Relaxed structures: Pnnm RuSb2(110) on Pnma LaGaO3(100)

3 cells of RuSb2(110) on 2 of LaGaO3(100), with [001] along [01-1]; the film is strained by +0.3% and −0.8% in the plane and +0.2% along its normal. The learned potential PET-MAD placed the film on the substrate, for up to three pairs of terminations. DFT then relaxed up to 6 Å on each side of the interface, with the rest of the substrate held and the rest of the film rigid, and the same atoms of each slab alone.

The interface (28 Ga, 28 La, 84 O, 30 Ru and 60 Sb atoms), relaxed in r2SCAN+rVV10:
230
Lattice="5.5103 7.7711 0 -5.5103 7.7711 0 0 0 56" pbc="T T F"
O 1.032 3.967 7.324
O -4.482 7.688 7.324
O 1.028 7.688 7.324
O 1.032 11.738 7.324
La 0.16 1.944 8.171
O -2.346 5.83 8.176
O 3.164 5.83 8.176
La 0.16 9.715 8.171
Ga 2.615 3.963 8.366
La 0.061 5.83 8.387
Ga -2.897 7.696 8.365
Ga 2.613 7.696 8.365
O -2.915 9.71 8.352
O 2.596 9.71 8.352
Ga 2.615 11.734 8.366
La 0.061 13.601 8.387
O -1.219 3.667 9.422
O -1.217 7.99 9.426
O 4.293 7.99 9.426
O -1.219 11.438 9.422
O 1.589 4.148 9.959
O -3.923 7.505 9.958
O 1.587 7.505 9.958
O 1.589 11.919 9.959
La -2.67 9.713 10.88
La 2.841 9.713 10.88
O 0.347 1.943 11.022
Ga -0.003 3.898 11.04
O -0.358 5.828 11.03
Ga -0.002 7.759 11.04
O 0.347 9.714 11.022
Ga -0.002 11.669 11.04
O -0.358 13.599 11.03
Ga -0.002 15.531 11.04
La -2.761 5.828 11.234
La 2.749 5.828 11.234
O -1.505 3.598 12.284
O -1.505 8.057 12.284
O 4.005 8.057 12.284
O -1.505 11.369 12.284
O 1.233 4.173 12.586
O -4.277 7.484 12.586
O 1.233 7.484 12.586
O 1.233 11.944 12.586
La -0.028 1.943 13.69
La -0.028 9.714 13.69
Ga -2.755 3.886 13.812
Ga 2.755 3.886 13.812
O -2.374 5.828 13.762
O 3.137 5.828 13.762
Ga -2.755 7.771 13.812
Ga 2.755 7.771 13.812
La 0.028 5.828 13.934
O -3.137 9.714 13.862
O 2.374 9.714 13.862
La 0.028 13.6 13.934
O -1.233 3.599 15.038
O -1.233 8.058 15.038
O 4.277 8.058 15.038
O -1.233 11.37 15.038
O 1.522 4.173 15.331
O -3.988 7.484 15.331
O 1.522 7.484 15.331
O 1.522 11.944 15.331
La -2.727 9.714 16.436
La 2.784 9.714 16.436
O -0.382 5.828 16.508
O -0.382 13.6 16.508
Ga 0 0 16.557
O 0.382 1.943 16.607
Ga 0 3.886 16.557
Ga 0 7.771 16.557
O 0.382 9.714 16.607
Ga 0 11.657 16.557
La -2.784 5.828 16.679
La 2.727 5.828 16.679
O -1.522 3.599 17.783
O -1.522 8.058 17.783
O 3.988 8.058 17.783
O -1.522 11.37 17.783
O 1.233 4.173 18.077
O -4.277 7.484 18.077
O 1.233 7.484 18.077
O 1.233 11.944 18.077
La -0.028 1.943 19.181
La -0.028 9.714 19.181
Ga -2.755 3.886 19.303
Ga 2.755 3.886 19.303
O -2.374 5.828 19.253
O 3.137 5.828 19.253
Ga -2.755 7.771 19.303
Ga 2.755 7.771 19.303
La 0.028 5.828 19.424
O -3.137 9.714 19.352
O 2.374 9.714 19.352
La 0.028 13.6 19.424
O -1.227 3.599 20.501
O -1.202 8.042 20.479
O 4.301 8.031 20.487
O -1.242 11.388 20.552
O 1.52 4.171 20.813
O 1.535 7.51 20.849
O -3.969 7.498 20.86
O 1.528 11.921 20.868
La 2.734 9.727 21.887
O 0.376 1.94 22.042
Ga 0.005 3.893 22
O -0.334 5.816 22.015
Ga -0.015 7.767 22.028
Ga 5.497 7.756 22.027
La -2.679 9.685 21.959
O -0.341 13.594 22.015
O 0.318 9.718 22.107
Ga 0.003 11.662 22.083
La 2.721 5.794 22.185
La -2.84 5.88 22.267
O 3.93 8.04 23.146
O -1.542 3.66 23.196
O -1.561 7.892 23.169
O -1.487 11.442 23.318
O 1.241 4.125 23.592
O 1.221 7.541 23.634
O -4.399 7.502 23.702
O 1.187 11.932 23.731
La 0.064 1.938 24.477
O -3.025 9.665 24.569
O 3.072 5.83 24.692
Ga 2.816 7.824 24.688
La -0.102 9.666 24.684
O 2.338 9.749 24.723
Ga -2.641 3.826 24.76
O -2.632 5.795 24.826
La -0.185 5.898 24.765
Ga -2.731 11.597 24.831
La -0.075 13.612 24.951
Ga -2.735 7.814 25.139
O -0.96 7.866 25.758
O 4.361 8.088 25.813
O -1.015 3.808 25.855
O -1.283 11.373 26.135
Sb 0.832 3.507 27.133
Sb 3.611 9.18 27.486
Sb 1.536 6.826 27.587
Sb -3.348 8.226 28.025
Sb -1.509 10.96 28.259
Sb 0.264 13.533 28.341
Ru 0.081 1.993 29.063
Ru -0.827 8.495 29.144
Ru 1.856 4.645 29.161
Ru 3.682 7.186 29.206
Ru 0.96 11.145 29.24
Ru -2.759 5.915 29.262
Sb -1.994 3.502 29.95
Sb -0.238 6.068 29.98
Sb 1.627 8.719 30.022
Sb 1.421 2.97 31.172
Sb 3.263 5.577 31.216
Sb 5.111 8.172 31.175
Sb -1.734 9.11 31.516
Sb -3.583 6.543 31.575
Sb 0.085 11.708 31.575
Sb -1.956 3.434 32.826
Sb -0.12 6.025 32.826
Sb 1.717 8.615 32.826
Ru 0.576 3.592 33.614
Ru 2.413 6.183 33.614
Ru -2.177 7.481 33.618
Ru 4.25 8.773 33.614
Ru -0.341 10.071 33.618
Ru 1.496 12.661 33.618
Sb -4.239 8.937 34.402
Sb -2.402 11.528 34.402
Sb -0.565 14.118 34.402
Sb -2.639 5.85 35.666
Sb -0.802 8.441 35.666
Sb 1.035 11.031 35.666
Sb -0.3 4.228 36.025
Sb 1.537 6.819 36.025
Sb 3.374 9.409 36.025
Sb -4.219 8.915 37.286
Sb -2.382 11.506 37.286
Sb -0.546 14.096 37.286
Ru -0.767 2.6 38.078
Ru 1.07 5.191 38.078
Ru -3.524 6.483 38.074
Ru 2.907 7.781 38.078
Ru -1.687 9.073 38.074
Ru 0.15 11.664 38.074
Sb -2.828 4.057 38.862
Sb -0.991 6.647 38.862
Sb 0.846 9.238 38.862
Sb 0.609 3.56 40.126
Sb 2.446 6.151 40.126
Sb 4.282 8.741 40.126
Sb -4.399 7.119 40.484
Sb -2.563 9.71 40.484
Sb -0.726 12.3 40.484
Sb -2.809 4.035 41.746
Sb -0.972 6.625 41.746
Sb 0.865 9.216 41.746
Ru -0.276 4.193 42.534
Ru 1.561 6.784 42.534
Ru -3.03 8.082 42.538
Ru 3.397 9.374 42.534
Ru -1.193 10.672 42.538
Ru 0.644 13.262 42.538
Sb 0.419 1.767 43.322
Sb 2.256 4.358 43.322
Sb 4.093 6.948 43.322
Sb -3.452 6.437 44.591
Sb -1.615 9.027 44.591
Sb 0.222 11.618 44.591
Sb -1.119 4.793 44.984
Sb 0.717 7.383 44.984
Sb 2.554 9.973 44.984
Sb 0.509 1.705 46.158
Sb 2.346 4.295 46.158
Sb 4.182 6.885 46.158
Ru -4.326 7.05 46.96
Ru -2.489 9.64 46.96
Ru -0.652 12.231 46.96
Ru -1.575 3.169 47.053
Ru 0.262 5.76 47.053
Ru 2.098 8.35 47.053
Sb -1.809 7.217 47.738
Sb 0.028 9.807 47.738
Sb 1.865 12.398 47.738
Sb 0.498 3.649 48.702
Sb 2.335 6.239 48.702
Sb 4.171 8.829 48.702

The strained slab of Pnnm RuSb2(110) alone (30 Ru and 60 Sb atoms), relaxed in r2SCAN+rVV10:
90
Lattice="5.5103 7.7711 0 -5.5103 7.7711 0 0 0 35.84" pbc="T T F"
Sb 1.277 3.154 7.065
Sb 1.49 6.594 7.629
Sb 3.48 9.469 7.636
Sb -3.39 8.326 8.484
Sb 0.216 13.521 8.459
Sb -1.543 10.857 8.56
Ru 0.07 2.012 9.229
Ru 3.641 7.221 9.157
Ru 1.027 11.142 9.244
Ru 1.934 4.586 9.275
Ru -2.812 5.924 9.335
Ru -0.889 8.411 9.302
Sb -1.986 3.53 10.039
Sb -0.224 5.994 10.038
Sb 1.603 8.683 10.068
Sb 5.066 8.169 11.236
Sb 1.425 2.968 11.283
Sb 3.286 5.591 11.265
Sb 0.117 11.693 11.636
Sb -3.622 6.534 11.674
Sb -1.735 9.085 11.656
Sb -1.955 3.417 12.91
Sb -0.118 6.007 12.91
Sb 1.718 8.598 12.91
Ru 0.577 3.575 13.697
Ru 2.414 6.165 13.697
Ru -2.176 7.463 13.701
Ru 4.251 8.756 13.697
Ru -0.339 10.054 13.701
Ru 1.497 12.644 13.701
Sb -4.237 8.92 14.486
Sb -2.401 11.511 14.486
Sb -0.564 14.101 14.486
Sb -2.637 5.833 15.75
Sb -0.801 8.423 15.75
Sb 1.036 11.014 15.75
Sb -0.298 4.211 16.108
Sb 1.538 6.802 16.108
Sb 3.375 9.392 16.108
Sb -4.218 8.898 17.37
Sb -2.381 11.489 17.37
Sb -0.544 14.079 17.37
Ru -0.765 2.583 18.162
Ru 1.071 5.174 18.162
Ru -3.522 6.466 18.158
Ru 2.908 7.764 18.162
Ru -1.685 9.056 18.158
Ru 0.151 11.647 18.158
Sb -2.827 4.04 18.946
Sb -0.99 6.63 18.946
Sb 0.847 9.221 18.946
Sb 0.61 3.543 20.21
Sb 2.447 6.133 20.21
Sb 4.284 8.724 20.21
Sb -4.398 7.102 20.569
Sb -2.561 9.693 20.569
Sb -0.725 12.283 20.569
Sb -2.807 4.018 21.83
Sb -0.97 6.608 21.83
Sb 0.866 9.199 21.83
Ru -0.275 4.176 22.618
Ru 1.562 6.766 22.618
Ru -3.028 8.064 22.622
Ru 3.399 9.357 22.618
Ru -1.192 10.655 22.622
Ru 0.645 13.245 22.622
Sb 0.421 1.75 23.406
Sb 2.257 4.34 23.406
Sb 4.094 6.931 23.406
Sb -3.451 6.42 24.675
Sb -1.614 9.01 24.675
Sb 0.223 11.6 24.675
Sb -1.118 4.775 25.068
Sb 0.719 7.366 25.068
Sb 2.556 9.956 25.068
Sb 0.51 1.687 26.242
Sb 2.347 4.278 26.242
Sb 4.184 6.868 26.242
Ru -4.325 7.033 27.044
Ru -2.488 9.623 27.044
Ru -0.651 12.213 27.044
Ru -1.574 3.152 27.137
Ru 0.263 5.742 27.137
Ru 2.1 8.333 27.137
Sb -1.808 7.2 27.822
Sb 0.029 9.79 27.822
Sb 1.866 12.381 27.822
Sb 0.499 3.631 28.786
Sb 2.336 6.222 28.786
Sb 4.173 8.812 28.786

The interface (28 Ga, 28 La, 84 O, 30 Ru and 60 Sb atoms), relaxed in r2SCAN+rVV10:
230
Lattice="5.5103 7.7711 0 -5.5103 7.7711 0 0 0 56" pbc="T T F"
O 1.026 3.901 7.332
O -0.766 7.749 7.286
O 4.745 7.749 7.286
O 1.026 11.672 7.332
O -2.973 9.539 8.24
O 2.537 9.539 8.24
La 0.128 1.846 8.315
O -2.561 5.832 8.279
O 2.949 5.832 8.279
Ga -2.393 7.728 8.268
Ga 3.117 7.728 8.268
La 0.128 9.618 8.315
Ga 2.582 3.889 8.352
La 0.034 5.755 8.369
Ga 2.582 11.66 8.352
La 0.034 13.526 8.369
O -1.255 3.638 9.297
O -1.255 11.409 9.297
O -4.211 7.517 9.668
O 1.3 7.517 9.668
O -1.493 7.951 9.89
O 4.018 7.951 9.89
O 1.591 4.049 9.98
O 1.591 11.82 9.98
O -0.376 5.77 11.012
La -2.731 9.695 10.974
La 2.779 9.695 10.974
O -0.376 13.541 11.012
O 0.307 1.94 11.065
Ga 0.008 3.883 11.094
La -2.794 5.895 11.127
La 2.716 5.895 11.127
Ga -0.02 7.729 11.084
O 0.307 9.711 11.065
Ga 0.008 11.655 11.094
Ga -0.02 15.5 11.084
O -1.53 3.593 12.266
O -1.53 11.364 12.266
O -1.465 8.053 12.415
O 4.046 8.053 12.415
O 1.233 4.173 12.594
O -4.277 7.484 12.594
O 1.233 7.484 12.594
O 1.233 11.944 12.594
La -0.028 1.943 13.698
La -0.028 9.714 13.698
Ga -2.755 3.886 13.82
Ga 2.755 3.886 13.82
O -2.374 5.828 13.771
O 3.137 5.828 13.771
Ga -2.755 7.771 13.82
Ga 2.755 7.771 13.82
La 0.028 5.828 13.942
O -3.137 9.714 13.87
O 2.374 9.714 13.87
La 0.028 13.6 13.942
O -1.233 3.599 15.046
O -1.233 8.058 15.046
O 4.277 8.058 15.046
O -1.233 11.37 15.046
O 1.522 4.173 15.34
O -3.988 7.484 15.34
O 1.522 7.484 15.34
O 1.522 11.944 15.34
La -2.727 9.714 16.444
La 2.784 9.714 16.444
O -0.382 5.828 16.516
O -0.382 13.6 16.516
Ga 0 0 16.566
O 0.382 1.943 16.615
Ga 0 3.886 16.566
Ga 0 7.771 16.566
O 0.382 9.714 16.615
Ga 0 11.657 16.566
La -2.784 5.828 16.688
La 2.727 5.828 16.688
O -1.522 3.599 17.792
O -1.522 8.058 17.792
O 3.988 8.058 17.792
O -1.522 11.37 17.792
O 1.233 4.173 18.085
O -4.277 7.484 18.085
O 1.233 7.484 18.085
O 1.233 11.944 18.085
La -0.028 1.943 19.189
La -0.028 9.714 19.189
Ga -2.755 3.886 19.311
Ga 2.755 3.886 19.311
O -2.374 5.828 19.261
O 3.137 5.828 19.261
Ga -2.755 7.771 19.311
Ga 2.755 7.771 19.311
La 0.028 5.828 19.433
O -3.137 9.714 19.361
O 2.374 9.714 19.361
La 0.028 13.6 19.433
O -1.19 3.64 20.483
O 4.183 8.039 20.634
O -1.246 11.4 20.576
O -4.059 7.454 20.741
O 1.411 7.509 20.689
O -1.332 8.047 20.653
O 1.549 4.181 20.841
O 1.526 11.933 20.834
Ga 0.03 0.043 22.03
O 0.453 1.953 22.031
Ga 0.023 3.863 22.007
O -0.306 5.839 22.043
La 2.727 9.642 22.024
La -2.648 9.742 22.032
O -0.332 13.623 22.034
La -2.761 5.836 22.087
La 2.757 5.868 22.107
Ga 0.031 7.816 22.05
O 0.283 9.756 22.112
Ga 0.02 11.673 22.086
O -1.52 3.621 23.137
O 1.53 7.626 23.235
O -4.105 7.529 23.412
O -1.468 11.505 23.413
O -1.322 7.946 23.532
O 4.262 8.134 23.491
O 1.195 4.034 23.625
O 1.274 11.985 23.595
La 0.148 1.91 24.626
O 3.006 5.936 24.553
Ga -2.621 3.863 24.662
O -2.43 5.796 24.743
La -0.055 5.943 24.668
O -2.923 9.672 24.705
O 2.332 9.833 24.702
La -0.052 13.678 24.715
Ga -2.828 7.73 24.792
Ga 2.712 3.979 24.862
Ga 2.45 7.891 24.928
La -0.073 9.833 24.895
O 0.676 7.832 25.738
O -1.045 3.623 25.778
O -4.11 7.558 26.179
O -0.194 11.837 26.27
Sb 1.618 4.889 27.148
Sb 3.866 7.417 27.111
Sb -1.248 3.168 27.795
Sb -4.098 7.156 28.258
Sb -0.347 12.203 28.266
Sb -2.325 9.71 28.354
Ru 3.065 5.898 29.098
Ru 2.192 12.392 29.131
Ru 1.098 3.369 29.188
Ru -1.621 7.352 29.233
Ru 4.794 8.633 29.181
Ru 0.134 9.805 29.255
Sb 0.977 7.379 29.853
Sb -0.87 4.981 30.056
Sb 2.633 9.941 30.054
Sb 0.698 1.754 31.214
Sb 2.516 4.342 31.181
Sb 4.386 6.935 31.171
Sb 1.23 13.049 31.523
Sb -2.488 7.889 31.573
Sb -0.658 10.481 31.578
Sb -0.858 4.789 32.829
Sb 0.979 7.38 32.829
Sb 2.815 9.97 32.829
Ru -0.163 2.357 33.617
Ru 1.674 4.947 33.617
Ru -2.916 6.245 33.621
Ru 3.511 7.538 33.617
Ru -1.079 8.836 33.621
Ru 0.757 11.426 33.621
Sb -4.978 7.702 34.405
Sb -3.141 10.292 34.405
Sb -1.304 12.883 34.405
Sb -1.541 7.205 35.669
Sb 0.296 9.796 35.669
Sb 2.133 12.386 35.669
Sb -1.038 2.993 36.028
Sb 0.798 5.583 36.028
Sb 2.635 8.174 36.028
Sb -4.958 7.68 37.289
Sb -3.121 10.271 37.289
Sb -1.284 12.861 37.289
Ru 0.331 3.955 38.081
Ru 2.168 6.546 38.081
Ru -2.425 7.838 38.077
Ru 4.005 9.136 38.081
Ru -0.589 10.428 38.077
Ru 1.248 13.019 38.077
Sb -1.73 5.412 38.865
Sb 0.107 8.002 38.865
Sb 1.944 10.593 38.865
Sb -0.13 2.325 40.129
Sb 1.707 4.915 40.129
Sb 3.544 7.506 40.129
Sb -3.301 8.474 40.488
Sb -1.465 11.065 40.488
Sb 0.372 13.655 40.488
Sb -1.711 5.39 41.749
Sb 0.126 7.981 41.749
Sb 1.963 10.571 41.749
Ru -1.015 2.958 42.537
Ru 0.822 5.548 42.537
Ru -3.768 6.846 42.541
Ru 2.659 8.139 42.537
Ru -1.932 9.437 42.541
Ru -0.095 12.027 42.541
Sb -0.319 0.532 43.325
Sb 1.517 3.122 43.325
Sb 3.354 5.713 43.325
Sb -2.354 7.792 44.595
Sb -0.517 10.382 44.595
Sb 1.32 12.973 44.595
Sb -1.858 3.557 44.987
Sb -0.021 6.148 44.987
Sb 1.815 8.738 44.987
Sb -0.23 0.469 46.161
Sb 1.607 3.06 46.161
Sb 3.444 5.65 46.161
Ru -3.228 8.405 46.963
Ru -1.391 10.995 46.963
Ru 0.446 13.586 46.963
Ru -0.477 4.524 47.056
Ru 1.36 7.115 47.056
Ru 3.196 9.705 47.056
Sb -2.548 5.982 47.741
Sb -0.711 8.572 47.741
Sb 1.126 11.163 47.741
Sb -0.241 2.413 48.706
Sb 1.596 5.004 48.706
Sb 3.433 7.594 48.706
